Relaxed crystal structures

YNbPd2Se5 (P4/mmm), relaxed in r2SCAN+rVV10:
{"group": "P4/mmm", "cell": {"a": 3.657, "c": 26.924}, "sites": [["Y", "1a", 0, 0, 0], ["Y", "1b", 0, 0, 0.5], ["Pd", "2h", 0.5, 0.5, 0.1546], ["Pd", "2h", 0.5, 0.5, 0.3517], ["Nb", "2g", 0, 0, 0.2283], ["Se", "2g", 0, 0, 0.1388], ["Se", "2g", 0, 0, 0.3406], ["Se", "2h", 0.5, 0.5, 0.0553], ["Se", "2h", 0.5, 0.5, 0.258], ["Se", "2h", 0.5, 0.5, 0.4447]]}

YNbPd2Se5 (C2/m), relaxed in r2SCAN+rVV10:
{"group": "C2/m", "cell": {"a": 12.252, "b": 3.71, "c": 17.049, "beta": 92.66}, "sites": [["Pd", "2a", 0, 0, 0], ["Pd", "2d", 0, 0.5, 0.5], ["Pd", "4i", 0.0676, 0.5, 0.2031], ["Y", "4i", 0.3147, 0, 0.1001], ["Nb", "4i", 0.0402, 0, 0.3385], ["Se", "4i", 0.141, 0.5, 0.059], ["Se", "4i", 0.1959, 0, 0.2466], ["Se", "4i", 0.9213, 0, 0.2022], ["Se", "4i", 0.8981, 0.5, 0.3743], ["Se", "4i", 0.1564, 0.5, 0.417]]}

YNbPd2Se5 (P3), relaxed in r2SCAN+rVV10:
{"group": "P3", "cell": {"a": 7.106, "c": 37.136}, "sites": [["Y", "1b", "1/3", "2/3", 0], ["Y", "1c", "2/3", "1/3", -0.0001], ["Se", "3d", 0.3421, 0.0006, 0.044], ["Y", "3d", 0.6786, 0.0019, 0.0932], ["Se", "1a", 0, 0, 0.1382], ["Se", "1b", "1/3", "2/3", 0.1281], ["Se", "1c", "2/3", "1/3", 0.1307], ["Se", "3d", 0.6576, -0.0005, 0.956], ["Y", "3d", 0.3319, -0.0018, 0.9056], ["Se", "1a", 0, 0, 0.8687], ["Se", "1b", "1/3", "2/3", 0.8682], ["Se", "1c", "2/3", "1/3", 0.8695], ["Pd", "3d", 0.3428, -0.0007, 0.1509], ["Se", "3d", 0.4944, -0.0008, 0.2138], ["Pd", "1b", "1/3", "2/3", 0.2515], ["Pd", "3d", 0.8414, 0.6811, 0.2475], ["Se", "3d", 0.1594, 0.3212, 0.2871], ["Pd", "3d", 0.8463, 0.6922, 0.3293], ["Se", "3d", 0.5045, 0.0089, 0.3648], ["Pd", "1b", "1/3", "2/3", 0.4005], ["Pd", "3d", 0.813, 0.626, 0.4078], ["Se", "3d", 0.1641, 0.3281, 0.4396], ["Pd", "1b", "1/3", "2/3", 0.4808], ["Se", "1a", 0, 0, 0.517], ["Se", "3d", 0.504, 0.0081, 0.5207], ["Nb", "1b", "1/3", "2/3", 0.5639], ["Nb", "3d", 0.845, 0.6901, 0.564], ["Se", "1a", 0, 0, 0.6109], ["Se", "3d", 0.5028, 0.0056, 0.6065], ["Pd", "1b", "1/3", "2/3", 0.6484], ["Se", "1c", "2/3", "1/3", 0.6866], ["Se", "3d", 0.1638, 0.3275, 0.6899], ["Nb", "1b", "1/3", "2/3", 0.7335], ["Nb", "3d", 0.8257, 0.6515, 0.7325], ["Se", "1c", "2/3", "1/3", 0.7783], ["Se", "3d", 0.1662, 0.3322, 0.7765]]}

YNbPd2Se5 (P-1), relaxed in r2SCAN+rVV10:
{"group": "P-1", "cell": {"a": 7.009, "b": 7.46, "c": 35.157, "alpha": 87.06, "beta": 91.22, "gamma": 118.74}, "sites": [["Se", "2i", 0.2291, 0.1994, 0.0095], ["Se", "2i", 0.7294, 0.1996, 0.0096], ["Nb", "2i", 0.3899, 0.0116, 0.0558], ["Nb", "2i", 0.89, 0.0115, 0.0558], ["Se", "2i", -0.0153, 0.7148, 0.0702], ["Se", "2i", 0.4846, 0.7151, 0.0702], ["Se", "2i", 0.2364, 0.1926, 0.0984], ["Se", "2i", 0.7365, 0.193, 0.0983], ["Pd", "2i", 0.0263, 0.862, 0.1331], ["Pd", "2i", 0.5253, 0.8631, 0.1329], ["Se", "2i", 0.8166, 0.5364, 0.1692], ["Se", "2i", 0.3139, 0.5387, 0.1692], ["Se", "2i", 0.0615, 0.0123, 0.1947], ["Se", "2i", 0.5617, 0.011, 0.1949], ["Nb", "2i", 0.1629, 0.7249, 0.2109], ["Nb", "2i", 0.664, 0.722, 0.2097], ["Se", "2i", 0.0133, 0.3797, 0.2515], ["Se", "2i", 0.4968, 0.386, 0.2517], ["Se", "2i", 0.2651, 0.884, 0.2774], ["Se", "2i", 0.754, 0.8838, 0.2765], ["Pd", "2i", 0.8749, 0.6154, 0.2767], ["Pd", "2i", 0.3695, 0.611, 0.2765], ["Pd", "2i", 0.6627, 0.1798, 0.2845], ["Se", "2i", 0.0141, 0.041, 0.3621], ["Se", "2i", 0.683, 0.3662, 0.3614], ["Se", "2i", 0.3481, 0.6987, 0.365], ["Pd", "2i", 0.3618, 0.0393, 0.3461], ["Pd", "2i", 0.0332, 0.3867, 0.3384], ["Pd", "2i", 0.6869, 0.6909, 0.3433], ["Y", "2i", 0.6787, 0.0303, 0.4027], ["Y", "2i", 0.3385, 0.3566, 0.4023], ["Y", "2i", 0.0026, 0.6937, 0.402], ["Se", "2i", 0.3432, 0.0109, 0.4548], ["Se", "2i", 0.0075, 0.3638, 0.4536], ["Se", "2i", 0.6606, 0.661, 0.4544], ["Y", "2i", 0.3371, 0.6725, 0.4999]]}

YNbPd2Se5 (Pmm2), relaxed in r2SCAN+rVV10:
{"group": "Pmm2", "cell": {"a": 6.956, "b": 7.018, "c": 16.481}, "sites": [["Se", "4i", 0.2637, 0.2401, 0], ["Y", "1a", 0, 0, 0.0907], ["Pd", "2h", 0.5, 0.2825, 0.109], ["Se", "4i", 0.2448, 0.2476, 0.2096], ["Pd", "1b", 0, 0.5, 0.2217], ["Y", "1d", 0.5, 0.5, 0.3062], ["Pd", "2e", 0.2717, 0, 0.3156], ["Se", "4i", 0.2507, 0.2504, 0.4207], ["Pd", "1b", 0, 0.5, 0.4153], ["Y", "1a", 0, 0, 0.5159], ["Pd", "2h", 0.5, 0.2525, 0.5266], ["Se", "4i", 0.2576, 0.2458, 0.6333], ["Nb", "1c", 0.5, 0, 0.6979], ["Nb", "1d", 0.5, 0.5, 0.6928], ["Se", "2e", 0.2549, 0, 0.8151], ["Se", "2f", 0.2618, 0.5, 0.811], ["Nb", "2h", 0.5, 0.2437, 0.8698], ["Y", "1b", 0, 0.5, 0.9424]]}

YNbPd2Se5 (P1), relaxed in r2SCAN+rVV10:
{"group": "P1", "cell": {"a": 7.061, "b": 7.099, "c": 37.624, "alpha": 90.12, "beta": 89.71, "gamma": 119.79}, "sites": [["Y", "1a", 0.333, 0.667, 0.002], ["Y", "1a", 0.6603, 0.3209, 0.0001], ["Se", "1a", 0.673, -0.0051, 0.0423], ["Se", "1a", -0.0121, 0.6372, 0.0433], ["Se", "1a", 0.3461, 0.3468, 0.0433], ["Y", "1a", -0.0028, 0.3152, 0.0888], ["Y", "1a", 0.6745, 0.6708, 0.0889], ["Se", "1a", 0.0123, -0.0068, 0.13], ["Se", "1a", 0.3277, 0.6363, 0.1307], ["Se", "1a", 0.6853, 0.35, 0.1309], ["Y", "1a", 0.0155, 0.6696, 0.1763], ["Y", "1a", 0.3391, 0.3163, 0.1763], ["Se", "1a", 0.3411, -0.007, 0.2188], ["Se", "1a", 0.024, 0.3468, 0.2184], ["Se", "1a", 0.6693, 0.6426, 0.2178], ["Y", "1a", 0.3549, 0.6678, 0.2634], ["Y", "1a", 0.6826, 0.3246, 0.2649], ["Se", "1a", 0.5205, -0.0084, 0.3138], ["Se", "1a", 1.0197, 0.503, 0.3133], ["Se", "1a", 0.5135, 0.4944, 0.3134], ["Pd", "1a", 0.856, 0.6775, 0.3489], ["Pd", "1a", 0.3393, 0.1577, 0.3486], ["Pd", "1a", 0.8598, 0.1602, 0.3486], ["Se", "1a", 0.1814, 0.3245, 0.3866], ["Se", "1a", 0.6927, 0.8385, 0.3868], ["Se", "1a", 0.1792, 0.8358, 0.3867], ["Pd", "1a", 0.3493, 0.6653, 0.4267], ["Pd", "1a", 0.8663, 0.6991, 0.4289], ["Pd", "1a", 0.3157, 0.1481, 0.4287], ["Pd", "1a", 0.8669, 0.149, 0.4288], ["Se", "1a", 0.5209, 0.01, 0.4628], ["Se", "1a", 0.003, 0.4915, 0.4628], ["Se", "1a", 0.5204, 0.4914, 0.4627], ["Pd", "1a", 0.8268, 0.6247, 0.5066], ["Pd", "1a", 0.3882, 0.1859, 0.5067], ["Pd", "1a", 0.8264, 0.1857, 0.5067], ["Se", "1a", 0.1756, 0.3242, 0.5402], ["Se", "1a", 0.6878, 0.8364, 0.5401], ["Se", "1a", 0.1759, 0.8366, 0.5401], ["Pd", "1a", 0.3449, 0.6646, 0.5756], ["Pd", "1a", 0.8659, 0.7069, 0.583], ["Pd", "1a", 0.3026, 0.1435, 0.5831], ["Pd", "1a", 0.8657, 0.1434, 0.5831], ["Se", "1a", 0.5123, 0.0013, 0.6144], ["Se", "1a", 0.0049, 0.4944, 0.6143], ["Se", "1a", 0.513, 0.4944, 0.6143], ["Pd", "1a", 0.3418, 0.6622, 0.6552], ["Se", "1a", 0.674, 0.3285, 0.6907], ["Se", "1a", 0.1704, 0.3214, 0.6947], ["Se", "1a", 0.6811, 0.832, 0.6948], ["Se", "1a", 0.1701, 0.8319, 0.6948], ["Nb", "1a", 0.3389, 0.6607, 0.7377], ["Nb", "1a", 0.8268, 0.6367, 0.7372], ["Nb", "1a", 0.3631, 0.1733, 0.7372], ["Nb", "1a", 0.8275, 0.1734, 0.7371], ["Se", "1a", 0.6713, 0.328, 0.7837], ["Se", "1a", 0.1678, 0.3208, 0.7795], ["Se", "1a", 0.6789, 0.832, 0.7794], ["Se", "1a", 0.1676, 0.8317, 0.7794], ["Pd", "1a", 0.3371, 0.6616, 0.8204], ["Se", "1a", 0.0031, -0.0048, 0.8597], ["Se", "1a", 0.5062, 0.0039, 0.8619], ["Se", "1a", -0.0068, 0.4896, 0.8619], ["Se", "1a", 0.5085, 0.4917, 0.8619], ["Nb", "1a", 0.3344, 0.6614, 0.9041], ["Nb", "1a", 0.8447, 0.6788, 0.9046], ["Nb", "1a", 0.3189, 0.1558, 0.9046], ["Nb", "1a", 0.8423, 0.1528, 0.9046], ["Se", "1a", 0.0007, -0.005, 0.9508], ["Se", "1a", 0.4954, -0.007, 0.9477], ["Se", "1a", 0.0003, 0.4909, 0.9481], ["Se", "1a", 0.5038, 0.5003, 0.9481]]}

YNbPd2Se5 (C2), relaxed in r2SCAN+rVV10:
{"group": "C2", "cell": {"a": 7.033, "b": 12.244, "c": 37.623, "beta": 90.21}, "sites": [["Y", "4c", 0.0094, 0, 0.8691], ["Y", "4c", 0.0093, 0.3266, 0.8708], ["Y", "4c", 0.17, 0.5019, 0.9569], ["Y", "4c", 0.1699, 0.8248, 0.9569], ["Pd", "4c", 0.0008, 0.8111, 0.5404], ["Pd", "4c", 0.0021, 0.3309, 0.61], ["Pd", "4c", 0.0023, 0.853, 0.6177], ["Pd", "4c", 0.0038, 0.3299, 0.6905], ["Pd", "4c", 0.2148, 0.0698, 0.3822], ["Pd", "4c", 0.2194, 0.0698, 0.6178], ["Pd", "4c", 0.2194, 0.591, 0.4596], ["Pd", "4c", 0.2208, 0.591, 0.5404], ["Nb", "4c", 0.004, 0.8209, 0.7734], ["Nb", "4c", 0.0056, 0.3299, 0.7728], ["Nb", "4c", 0.2313, 0.5829, 0.2267], ["Nb", "4c", 0.2427, 0.5844, 0.7733], ["Se", "2a", 0, 0.3379, 0], ["Se", "2a", 0, 0.6634, 0], ["Se", "2a", 0, 0.9887, 0], ["Se", "2b", 0, 0.4951, 0.5], ["Se", "4c", 0.0014, 0.1606, 0.5742], ["Se", "4c", 0.0028, 0.4993, 0.6491], ["Se", "4c", 0.0041, 0.6631, 0.7283], ["Se", "4c", 0.0052, 0.1576, 0.7301], ["Se", "4c", 0.0057, 0.663, 0.8198], ["Se", "4c", 0.0096, 0.164, 0.8163], ["Se", "4c", 0.1595, 0.8384, 0.0878], ["Se", "4c", 0.1623, 0.4895, 0.0877], ["Se", "4c", 0.1639, 0.1626, 0.0884], ["Se", "4c", 0.2372, 0.9164, 0.2698], ["Se", "4c", 0.2434, 0.7461, 0.3511], ["Se", "4c", 0.2429, 0.9165, 0.4259], ["Se", "4c", 0.2444, 0.4105, 0.1831], ["Se", "4c", 0.2454, 0.9153, 0.7302], ["Se", "4c", 0.246, 0.2486, 0.5], ["Se", "4c", 0.2458, 0.915, 0.1831], ["Se", "4c", 0.2458, 0.9165, 0.5741], ["Se", "4c", 0.2493, 0.746, 0.6489]]}

YNbPd2Se5 (Pmm2), relaxed in r2SCAN+rVV10:
{"group": "Pmm2", "cell": {"a": 7.033, "b": 6.964, "c": 32.771}, "sites": [["Se", "4i", 0.2669, 0.2463, 0], ["Y", "1d", 0.5, 0.5, 0.0499], ["Pd", "2e", 0.2628, 0, 0.0527], ["Se", "4i", 0.2477, 0.248, 0.1057], ["Pd", "1b", 0, 0.5, 0.106], ["Y", "1a", 0, 0, 0.1593], ["Pd", "2h", 0.5, 0.2515, 0.1575], ["Se", "4i", 0.2519, 0.2513, 0.2106], ["Pd", "1b", 0, 0.5, 0.2094], ["Y", "1d", 0.5, 0.5, 0.2668], ["Pd", "2e", 0.2706, 0, 0.2641], ["Se", "4i", 0.2474, 0.254, 0.3151], ["Y", "1a", 0, 0, 0.362], ["Pd", "2h", 0.5, 0.2404, 0.3662], ["Se", "4i", 0.2488, 0.2486, 0.4193], ["Pd", "1b", 0, 0.5, 0.4219], ["Y", "1d", 0.5, 0.5, 0.4684], ["Pd", "2e", 0.2594, 0, 0.4727], ["Se", "4i", 0.2494, 0.2506, 0.5255], ["Pd", "1b", 0, 0.5, 0.5233], ["Y", "1a", 0, 0, 0.5744], ["Pd", "2h", 0.5, 0.2518, 0.578], ["Se", "4i", 0.2601, 0.2478, 0.6316], ["Nb", "1c", 0.5, 0, 0.663], ["Nb", "1d", 0.5, 0.5, 0.6641], ["Se", "2e", 0.2618, 0, 0.7216], ["Se", "2f", 0.2594, 0.5, 0.7227], ["Nb", "2h", 0.5, 0.2536, 0.7521], ["Y", "1a", 0, 0, 0.7852], ["Se", "4i", 0.267, 0.2562, 0.815], ["Nb", "1c", 0.5, 0, 0.8458], ["Nb", "1d", 0.5, 0.5, 0.8465], ["Se", "2e", 0.2577, 0, 0.9055], ["Se", "2f", 0.2675, 0.5, 0.9072], ["Nb", "2h", 0.5, 0.2342, 0.9358], ["Y", "1b", 0, 0.5, 0.9707]]}

YNbPd2Se5 (Cm), relaxed in r2SCAN+rVV10:
{"group": "Cm", "cell": {"a": 65.4, "b": 7.019, "c": 6.963, "beta": 87.26}, "sites": [["Se", "4b", 0, 0.2427, 0.25], ["Se", "4b", -0.0002, 0.2425, 0.7508], ["Pd", "2a", 0.0055, 0, 0.4977], ["Y", "2a", 0.0242, 0.5, 0.4916], ["Pd", "4b", 0.0257, 0.2164, -0.0117], ["Se", "4b", 0.0516, 0.2524, 0.2294], ["Se", "4b", 0.0517, 0.2519, 0.7247], ["Pd", "2a", 0.0519, 0, 0.4766], ["Y", "2a", 0.08, 0, -0.0335], ["Pd", "2a", 0.0787, 0.5, 0.1866], ["Pd", "2a", 0.0788, 0.5, 0.7434], ["Se", "4b", 0.1041, 0.2478, 0.2076], ["Se", "4b", 0.1043, 0.2469, 0.7031], ["Y", "2a", 0.1292, 0.5, 0.4468], ["Pd", "4b", 0.1299, 0.2571, -0.0555], ["Se", "4b", 0.1564, 0.2509, 0.1854], ["Se", "4b", 0.157, 0.2509, 0.6833], ["Pd", "2a", 0.1571, 0, 0.4339], ["Y", "2a", 0.184, 0, -0.073], ["Pd", "2a", 0.1833, 0.5, 0.1577], ["Pd", "2a", 0.1839, 0.5, 0.6945], ["Se", "4b", 0.2084, 0.2448, 0.1743], ["Se", "4b", 0.2094, 0.2459, 0.67], ["Y", "2a", 0.2317, 0.5, 0.4061], ["Pd", "4b", 0.2348, 0.2593, -0.0842], ["Se", "4b", 0.2609, 0.2507, 0.1636], ["Se", "4b", 0.2616, 0.268, 0.6516], ["Pd", "2a", 0.2618, 0, 0.4131], ["Y", "2a", 0.2801, 0, 0.8869], ["Pd", "2a", 0.2877, 0.5, 0.1859], ["Pd", "2a", 0.2881, 0.5, 0.7614], ["Se", "4b", 0.3129, 0.2689, 0.3439], ["Se", "4b", 0.315, 0.2658, 0.8409], ["Nb", "2a", 0.3312, 0.5, 0.0899], ["Nb", "2a", 0.3311, 0.5, 0.5802], ["Y", "2a", 0.3442, 0, 0.3177], ["Se", "4b", 0.3616, 0.2615, 1.0605], ["Se", "4b", 0.3614, 0.2607, 0.5673], ["Nb", "2a", 0.3766, 0.5, 0.3077], ["Nb", "2a", 0.3758, 0.5, 0.8063], ["Se", "4b", 0.4072, 0.2628, 0.2952], ["Se", "4b", 0.4064, 0.2682, 0.7929], ["Nb", "2a", 0.4225, 0.5, 0.0412], ["Nb", "2a", 0.4229, 0.5, 0.5324], ["Y", "2a", 0.437, 0, 0.7673], ["Se", "4b", 0.453, 0.257, 0.028], ["Se", "4b", 0.4546, 0.2663, 0.5165], ["Nb", "2a", 0.4682, 0.5, 0.2513], ["Nb", "2a", 0.4679, 0.5, 0.7787]]}

YNbPd2Se5 (Amm2), relaxed in r2SCAN+rVV10:
{"group": "Amm2", "cell": {"a": 6.961, "b": 7.041, "c": 65.495}, "sites": [["Se", "8f", 0.2545, 0.2489, 0], ["Pd", "2b", 0.5, 0, 0.0053], ["Y", "2b", 0.5, 0.5, 0.0273], ["Pd", "4d", 0, 0.2287, 0.0255], ["Se", "8f", 0.2482, 0.249, 0.052], ["Pd", "2b", 0.5, 0, 0.0511], ["Y", "2a", 0, 0, 0.0811], ["Pd", "4c", 0.2234, 0.5, 0.0788], ["Se", "8f", 0.253, 0.2495, 0.1045], ["Y", "2b", 0.5, 0.5, 0.1293], ["Pd", "4d", 0, 0.2708, 0.13], ["Se", "8f", 0.2503, 0.2502, 0.1569], ["Pd", "2b", 0.5, 0, 0.1572], ["Y", "2a", 0, 0, 0.1834], ["Pd", "4c", 0.2584, 0.5, 0.1831], ["Se", "8f", 0.2512, 0.2509, 0.2093], ["Pd", "2b", 0.5, 0, 0.2087], ["Y", "2b", 0.5, 0.5, 0.2376], ["Pd", "4d", 0, 0.2691, 0.236], ["Se", "8f", 0.2528, 0.2467, 0.2617], ["Y", "2a", 0, 0, 0.2846], ["Pd", "4c", 0.228, 0.5, 0.2871], ["Se", "8f", 0.2445, 0.2619, 0.3142], ["Nb", "2a", 0, 0.5, 0.331], ["Nb", "2b", 0.5, 0.5, 0.3291], ["Se", "4d", 0, 0.2594, 0.3604], ["Se", "4e", 0.5, 0.2647, 0.3588], ["Nb", "4c", 0.2472, 0.5, 0.3748], ["Y", "2b", 0.5, 0, 0.3901], ["Se", "8f", 0.2484, 0.2664, 0.4063], ["Nb", "2a", 0, 0.5, 0.4208], ["Nb", "2b", 0.5, 0.5, 0.4225], ["Se", "4d", 0, 0.2696, 0.4511], ["Se", "4e", 0.5, 0.2604, 0.4529], ["Nb", "4c", 0.2529, 0.5, 0.4673], ["Y", "2a", 0, 0, 0.4816]]}

YNbPd2Se5 (P21/c), relaxed in r2SCAN+rVV10:
{"group": "P2_1/c", "cell": {"a": 7.016, "b": 6.92, "c": 32.517, "beta": 95.92}, "sites": [["Y", "4e", 0.1567, 0.1299, 0.3146], ["Y", "4e", 0.3411, 0.2265, 0.1876], ["Pd", "4e", 0.1745, 0.6893, 0.3414], ["Pd", "4e", 0.2503, 0.6813, 0.2496], ["Pd", "4e", 0.251, 0.0007, 1.0003], ["Pd", "4e", 0.3206, 0.6508, 0.1562], ["Nb", "4e", 0.0445, 0.1039, 0.0829], ["Nb", "4e", 0.4583, 0.6028, 0.4169], ["Se", "4e", 0.0576, 0.1371, 0.7405], ["Se", "4e", 0.0604, 0.0791, 0.6291], ["Se", "4e", 0.0825, 0.569, 0.6561], ["Se", "4e", 0.2146, 0.1653, 0.9334], ["Se", "4e", 0.228, 0.7031, 0.9596], ["Se", "4e", 0.2736, 0.2008, 0.5409], ["Se", "4e", 0.2851, 0.6662, 0.567], ["Se", "4e", 0.4324, 0.0708, 0.8437], ["Se", "4e", 0.4367, 0.5822, 0.8703], ["Se", "4e", 0.4387, 0.0003, 0.2612]]}
